Relaxed structures: Pd3Sn with Fe on 5 of 15 Pd sites and Ga on 2 of 5 Sn sites

The cell and atoms relaxed within their starting symmetry. The learned potential PET-MAD chose the sites of any additives.

The crystal (Fe5Ga2Pd10Sn3), relaxed in r2SCAN:
20
Lattice="5.5973 0.0394 0.0226 0.049 6.8065 0.2425 -2.7816 -2.0031 7.7779" pbc="T T T"
Ga 0.017 0.143 0.022
Fe 4.227 4.789 0.739
Pd 1.464 4.724 0.79
Pd -0.081 2.504 1.661
Sn 2.773 2.465 1.721
Pd 4.244 0.115 2.213
Pd 1.44 0.175 2.22
Sn 0.107 4.642 3.262
Pd 2.904 4.663 3.383
Pd -1.355 2.338 4.208
Pd 1.41 2.383 4.179
Pd 0.022 -0.094 4.718
Sn 2.815 0.095 4.689
Fe -1.381 4.575 5.83
Fe 1.496 4.562 5.897
Ga 0.029 2.394 6.373
Fe 2.802 2.595 6.468
Pd -1.399 0.226 7.073
Pd 1.396 0.299 7.07
Fe 0.119 4.798 7.89
